Relaxed structures: Be2PN3

In Be2PN3, one P atom in 6 was replaced by As, Sn or Sb. All runs used one cell of 36 atoms, in which the atoms and the lattice relaxed.

Be2PN3 (Cmc21), relaxed in r2SCAN+D3(BJ):
{"group": "Cmc2_1", "cell": {"a": 8.393, "b": 4.853, "c": 4.547}, "sites": [["Be", "8b", 0.1713, 0.1616, 0.5001], ["N", "4a", 0, 0.3504, 0.6439], ["N", "8b", 0.1603, 0.173, 0.1209], ["P", "4a", 0, 0.3233, 0.0157]]}

As substituting for P in Be2PN3 (Cmc21), 1 in 6, relaxed in r2SCAN:
36
Lattice="4.2373 -2.4473 -4.5934 -4.2373 -2.4473 -4.5934 0 4.896 -4.5942" pbc="T T T"
N 0 -1.718 -12.153
N -1.459 0.797 -12.08
N 1.459 0.797 -12.08
N 0 -3.163 -9.85
N -1.358 -0.838 -9.754
N 1.358 -0.838 -9.754
N -2.885 1.594 -9.745
N 2.885 1.594 -9.745
N 0 1.711 -9.741
P 0 -1.56 -9.282
Be -1.459 0.792 -9.162
Be 1.459 0.792 -9.162
N 0 -1.623 -7.589
N 0 3.185 -7.54
N -2.885 -1.595 -7.441
N 2.885 -1.595 -7.441
N -1.349 0.847 -7.432
N 1.349 0.847 -7.432
As 0 -3.323 -6.962
P 0 1.586 -6.957
Be -1.446 -0.777 -6.895
Be 1.446 -0.777 -6.895
Be -2.757 1.645 -6.894
Be 2.757 1.645 -6.894
N 0 1.721 -5.257
N -1.344 -0.851 -5.153
N 1.344 -0.851 -5.153
P 0 3.312 -4.667
Be -2.76 -1.668 -4.612
Be 2.76 -1.668 -4.612
P 0 -1.575 -4.643
Be -1.452 0.792 -4.594
Be 1.452 0.792 -4.594
P 0 1.59 -2.371
Be -1.422 -0.797 -2.297
Be 1.422 -0.797 -2.297

As substituting for P in Be2PN3 (Cmc21), 1 in 6, relaxed in PBEsol:
36
Lattice="4.2334 -2.4452 -4.5928 -4.2334 -2.4452 -4.5928 0 4.8921 -4.5937" pbc="T T T"
N 0 -1.709 -12.144
N -1.465 0.792 -12.082
N 1.465 0.792 -12.082
N 0 -3.167 -9.842
N -1.363 -0.833 -9.756
N 1.363 -0.833 -9.756
N -2.876 1.596 -9.746
N 2.876 1.596 -9.746
N 0 1.703 -9.73
P 0 -1.556 -9.279
Be -1.455 0.794 -9.161
Be 1.455 0.794 -9.161
N 0 -1.613 -7.581
N 0 3.189 -7.533
N -2.876 -1.597 -7.443
N 2.876 -1.597 -7.443
N -1.354 0.842 -7.433
N 1.354 0.842 -7.433
As 0 -3.323 -6.96
P 0 1.582 -6.955
Be -1.442 -0.78 -6.895
Be 1.442 -0.78 -6.895
Be -2.76 1.64 -6.894
Be 2.76 1.64 -6.894
N -1.349 -0.846 -5.155
N 1.349 -0.846 -5.155
N 0 1.713 -5.25
P 0 3.312 -4.666
Be -2.762 -1.662 -4.614
Be 2.762 -1.662 -4.614
P 0 -1.571 -4.641
Be -1.448 0.795 -4.596
Be 1.448 0.795 -4.596
P 0 1.586 -2.369
Be -1.418 -0.798 -2.297
Be 1.418 -0.798 -2.297

As substituting for P in Be2PN3 (Cmc21), 1 in 6, relaxed in r2SCAN+D3(BJ):
36
Lattice="4.2197 -2.4373 -4.5762 -4.2197 -2.4373 -4.5762 0 4.8756 -4.5767" pbc="T T T"
N 0 -1.708 -12.104
N -1.455 0.791 -12.036
N 1.455 0.791 -12.036
N 0 -3.153 -9.81
N -1.355 -0.833 -9.719
N 1.355 -0.833 -9.719
N -2.871 1.589 -9.709
N 2.871 1.589 -9.709
N 0 1.701 -9.702
P 0 -1.552 -9.245
Be -1.453 0.789 -9.128
Be 1.453 0.789 -9.128
N 0 -1.614 -7.557
N 0 3.174 -7.509
N -2.87 -1.59 -7.415
N 2.87 -1.59 -7.415
N -1.346 0.841 -7.405
N 1.346 0.841 -7.405
As 0 -3.311 -6.934
Be -1.44 -0.775 -6.869
Be 1.44 -0.775 -6.869
Be -2.747 1.637 -6.868
P 0 1.578 -6.929
Be 2.747 1.637 -6.868
N 0 1.711 -5.235
N -1.341 -0.845 -5.135
N 1.341 -0.845 -5.135
Be -2.75 -1.66 -4.595
Be 2.75 -1.66 -4.595
P 0 -1.567 -4.624
Be -1.446 0.79 -4.578
Be 1.446 0.79 -4.578
P 0 3.299 -4.649
P 0 1.582 -2.36
Be -1.416 -0.794 -2.289
Be 1.416 -0.794 -2.289

Sn substituting for P in Be2PN3 (Cmc21), 1 in 6, spin-polarized, relaxed in r2SCAN:
36
Lattice="4.2623 -2.4727 -4.6538 -4.2623 -2.4727 -4.6538 0 4.9331 -4.6472" pbc="T T T"
N 0 -3.168 -9.986
N -1.372 -0.831 -9.904
N 1.372 -0.831 -9.904
N -2.904 1.587 -9.878
N 2.904 1.587 -9.878
N 0 1.724 -9.697
P 0 -1.537 -9.411
Be -1.459 0.8 -9.235
Be 1.459 0.8 -9.235
N 0 -1.514 -7.755
N -2.616 3.164 -7.662
N 2.616 3.164 -7.662
N 0 3.223 -7.6
N -2.905 -1.608 -7.535
N 2.905 -1.608 -7.535
N -1.345 0.834 -7.502
N 1.345 0.834 -7.502
Sn 0 -3.386 -7.04
Be -1.434 -0.786 -6.99
Be 1.434 -0.786 -6.99
Be -2.732 1.642 -6.978
P 0 1.595 -7.026
Be 2.732 1.642 -6.978
N 0 1.735 -5.322
N -1.33 -0.861 -5.23
N 1.33 -0.861 -5.23
Be -2.723 -1.715 -4.682
Be 2.723 -1.715 -4.682
P 0 -1.603 -4.67
Be -1.461 0.799 -4.654
Be 1.461 0.799 -4.654
P 0 3.334 -4.727
N 0 3.2 -3.018
P 0 1.614 -2.395
Be -1.398 -0.806 -2.317
Be 1.398 -0.806 -2.317

Sn substituting for P in Be2PN3 (Cmc21), 1 in 6, spin-polarized, relaxed in PBEsol:
36
Lattice="4.2548 -2.4698 -4.6513 -4.2548 -2.4698 -4.6513 0 4.9276 -4.6449" pbc="T T T"
N 0 -1.734 -12.31
N 0 -3.174 -9.973
N -1.375 -0.826 -9.9
N 1.375 -0.826 -9.9
N -2.892 1.59 -9.876
N 2.892 1.59 -9.876
N 0 1.715 -9.68
P 0 -1.534 -9.403
Be -1.457 0.8 -9.23
Be 1.457 0.8 -9.23
N 0 -1.508 -7.741
N -2.607 3.158 -7.662
N 2.607 3.158 -7.662
N 0 3.226 -7.589
N -2.893 -1.61 -7.535
N 2.893 -1.61 -7.535
N -1.351 0.827 -7.5
N 1.351 0.827 -7.5
Sn 0 -3.387 -7.03
Be -1.43 -0.79 -6.987
Be 1.43 -0.79 -6.987
Be -2.736 1.635 -6.979
P 0 1.59 -7.024
Be 2.736 1.635 -6.979
N 0 1.727 -5.312
N -1.333 -0.854 -5.231
N 1.333 -0.854 -5.231
Be -2.729 -1.703 -4.685
Be 2.729 -1.703 -4.685
P 0 -1.596 -4.666
Be -1.456 0.802 -4.654
Be 1.456 0.802 -4.654
P 0 3.334 -4.725
P 0 1.609 -2.393
Be -1.397 -0.804 -2.317
Be 1.397 -0.804 -2.317

Sn substituting for P in Be2PN3 (Cmc21), 1 in 6, spin-polarized, relaxed in r2SCAN+D3(BJ):
36
Lattice="4.243 -2.463 -4.6372 -4.243 -2.463 -4.6372 0 4.912 -4.6296" pbc="T T T"
N 0 -1.737 -12.277
N 0 -3.161 -9.946
N -1.368 -0.827 -9.869
N 1.368 -0.827 -9.869
N -2.888 1.581 -9.844
N 2.888 1.581 -9.844
N 0 1.713 -9.657
P 0 -1.531 -9.375
Be -1.454 0.796 -9.201
Be 1.454 0.796 -9.201
N 0 -1.507 -7.723
N -2.603 3.148 -7.636
N 2.603 3.148 -7.636
N 0 3.212 -7.569
N -2.889 -1.604 -7.509
N 2.889 -1.604 -7.509
N -1.342 0.827 -7.475
N 1.342 0.827 -7.475
Sn 0 -3.375 -7.011
Be -1.428 -0.785 -6.964
Be 1.428 -0.785 -6.964
Be -2.723 1.632 -6.954
P 0 1.586 -6.999
Be 2.723 1.632 -6.954
N 0 1.725 -5.299
N -1.326 -0.855 -5.212
N 1.326 -0.855 -5.212
Be -2.715 -1.705 -4.668
Be 2.715 -1.705 -4.668
P 0 -1.595 -4.652
P 0 3.321 -4.709
Be -1.454 0.797 -4.638
Be 1.454 0.797 -4.638
P 0 1.606 -2.385
Be -1.393 -0.802 -2.309
Be 1.393 -0.802 -2.309

Sb substituting for P in Be2PN3 (Cmc21), 1 in 6, relaxed in r2SCAN:
36
Lattice="4.2796 -2.4651 -4.6339 -4.2796 -2.4651 -4.6339 0 4.9269 -4.6322" pbc="T T T"
N 0 -1.733 -12.269
N 0 -3.161 -9.942
N -1.373 -0.827 -9.857
N 1.373 -0.827 -9.857
N -2.919 1.592 -9.832
N 2.919 1.592 -9.832
N 0 1.724 -9.695
P 0 -1.538 -9.388
Be -1.483 0.796 -9.2
Be 1.483 0.796 -9.2
N 0 -1.535 -7.708
N -2.67 3.199 -7.602
N 0 3.214 -7.582
N 2.67 3.199 -7.602
N -2.92 -1.601 -7.504
N 2.92 -1.601 -7.504
N -1.351 0.843 -7.475
N 1.351 0.843 -7.475
Sb 0 -3.376 -7.022
Be -1.452 -0.77 -6.961
Be 1.452 -0.77 -6.961
Be -2.737 1.641 -6.956
P 0 1.595 -7.006
Be 2.737 1.641 -6.956
N 0 1.734 -5.302
N -1.339 -0.862 -5.205
N 1.339 -0.862 -5.205
Be -2.737 -1.703 -4.67
Be 2.737 -1.703 -4.67
P 0 3.332 -4.707
P 0 -1.579 -4.649
Be -1.466 0.8 -4.636
Be 1.466 0.8 -4.636
P 0 1.609 -2.391
Be -1.397 -0.816 -2.319
Be 1.397 -0.816 -2.319

Sb substituting for P in Be2PN3 (Cmc21), 1 in 6, relaxed in PBEsol:
36
Lattice="4.2733 -2.4624 -4.6331 -4.2733 -2.4624 -4.6331 0 4.9208 -4.6309" pbc="T T T"
N 0 -1.724 -12.258
N 0 -3.168 -9.932
N -1.377 -0.823 -9.857
N 1.377 -0.823 -9.857
N -2.908 1.593 -9.833
N 2.908 1.593 -9.833
N 0 1.714 -9.68
P 0 -1.536 -9.383
Be -1.479 0.797 -9.198
Be 1.479 0.797 -9.198
N 0 -1.526 -7.699
N -2.66 3.19 -7.606
N 0 3.216 -7.574
N 2.66 3.19 -7.606
N -2.909 -1.604 -7.505
N 2.909 -1.604 -7.505
N -1.356 0.837 -7.475
N 1.356 0.837 -7.475
Sb 0 -3.377 -7.016
Be -1.448 -0.774 -6.96
Be 1.448 -0.774 -6.96
Be -2.743 1.632 -6.958
P 0 1.59 -7.005
Be 2.743 1.632 -6.958
N 0 1.725 -5.294
N -1.343 -0.856 -5.207
N 1.343 -0.856 -5.207
Be -2.743 -1.693 -4.675
Be 2.743 -1.693 -4.675
P 0 3.33 -4.706
P 0 -1.573 -4.647
Be -1.461 0.802 -4.638
Be 1.461 0.802 -4.638
P 0 1.604 -2.389
Be -1.394 -0.815 -2.319
Be 1.394 -0.815 -2.319

Sb substituting for P in Be2PN3 (Cmc21), 1 in 6, relaxed in r2SCAN+D3(BJ):
36
Lattice="4.2611 -2.455 -4.6168 -4.2611 -2.455 -4.6168 0 4.9056 -4.6144" pbc="T T T"
N 0 -1.724 -12.22
N 0 -3.153 -9.901
N -1.369 -0.823 -9.821
N 1.369 -0.823 -9.821
N -2.903 1.586 -9.797
N 2.903 1.586 -9.797
N 0 1.713 -9.654
P 0 -1.532 -9.35
Be -1.476 0.792 -9.166
Be 1.476 0.792 -9.166
N 0 -1.527 -7.676
N -2.657 3.183 -7.576
N 0 3.202 -7.55
N 2.657 3.183 -7.576
N -2.904 -1.597 -7.477
N 2.904 -1.597 -7.477
N -1.348 0.837 -7.448
N 1.348 0.837 -7.448
Sb 0 -3.364 -6.994
P 0 1.586 -6.979
Be -1.446 -0.768 -6.935
Be 1.446 -0.768 -6.935
Be -2.728 1.631 -6.932
Be 2.728 1.631 -6.932
N 0 1.723 -5.279
N -1.335 -0.856 -5.187
N 1.335 -0.856 -5.187
Be -2.729 -1.693 -4.655
Be 2.729 -1.693 -4.655
P 0 3.319 -4.689
P 0 -1.571 -4.631
Be -1.459 0.797 -4.62
Be 1.459 0.797 -4.62
P 0 1.6 -2.38
Be -1.392 -0.813 -2.311
Be 1.392 -0.813 -2.311
